Relaxed structures: In0.8125Ga0.1875As/In0.5Al0.1875Ga0.3125As on InP(001)

Each layer is strained to the substrate's lattice, and an alloy is one quasirandom cell.

A superlattice of the two layers (Al4As48Ga11In33), relaxed in r2SCAN:
96
Lattice="8.3226 0 0 0 8.3226 0 0 0 35.9528" pbc="T T T"
Ga 4.206 4.208 0.846
In 8.285 4.2 0.842
In 4.198 8.282 0.845
In 8.269 8.269 0.843
As 2.181 4.191 2.228
As 2.081 8.304 2.342
As 6.148 4.257 2.366
As 6.221 8.21 2.483
In 2.123 2.123 3.824
In 6.207 2.108 3.875
In 2.11 6.207 3.877
Ga 6.196 6.196 3.89
As 8.222 6.221 5.285
As 0.018 2.083 5.354
As 4.246 6.143 5.404
As 4.15 2.174 5.471
Ga 4.176 4.171 6.889
In 8.312 4.17 6.891
In 4.172 8.304 6.897
In 8.306 8.297 6.889
As 2.182 4.173 8.331
As 6.144 4.157 8.352
As 6.231 0 8.473
As 2.086 8.315 8.45
In 2.122 2.122 9.974
In 6.206 2.119 9.979
In 2.121 6.204 9.969
In 6.202 6.2 9.975
As 8.316 2.088 11.498
As 0.002 6.229 11.476
As 4.174 2.179 11.616
As 4.159 6.142 11.597
Ga 4.173 4.174 13.059
In 8.307 4.171 13.055
In 4.172 8.311 13.059
In 8.299 8.306 13.057
As 2.178 4.149 14.478
As 6.143 4.246 14.543
As 2.083 0.018 14.594
As 6.224 8.224 14.662
In 2.127 2.123 16.126
In 6.207 2.112 16.071
In 2.111 6.207 16.073
Ga 6.196 6.197 16.055
As 8.211 6.21 17.46
As 8.304 2.096 17.602
As 4.26 6.157 17.581
As 4.194 2.172 17.723
Ga 4.207 4.207 19.088
In 8.28 4.201 19.121
In 4.204 8.283 19.127
In 8.272 8.271 19.076
As 2.196 4.197 20.49
As 6.126 4.261 20.625
As 2.063 8.305 20.604
As 6.253 8.225 20.74
In 2.124 2.126 22.09
In 6.209 2.117 22.14
In 2.119 6.213 22.143
Al 6.208 6.208 22.122
As 8.213 6.132 23.53
As 0.017 2.189 23.634
As 4.276 6.244 23.644
As 4.154 2.078 23.744
Ga 4.19 4.189 25.039
Ga 8.29 4.193 25.026
In 8.291 8.293 25.034
Ga 4.196 8.295 25.052
As 2.076 4.272 26.34
As 6.243 4.169 26.443
As 2.187 8.219 26.446
As 6.137 0.007 26.55
In 2.111 2.118 27.845
Al 2.114 6.211 27.836
Al 6.214 6.217 27.846
Ga 6.206 2.123 27.851
As 0.004 6.255 29.12
As 8.213 2.07 29.24
As 4.163 6.128 29.23
As 4.267 2.192 29.347
In 8.291 4.199 30.734
In 4.193 8.287 30.736
Ga 4.201 4.198 30.762
In 8.279 8.285 30.78
As 2.176 4.152 32.148
As 2.097 0.018 32.27
As 6.154 4.28 32.259
As 6.21 8.209 32.383
In 2.127 2.126 33.806
In 6.209 2.12 33.756
In 2.119 6.206 33.756
Al 6.205 6.205 33.783
As 8.226 6.222 35.158
As 8.306 2.084 35.292
As 4.258 6.144 35.279
As 4.196 2.184 35.411
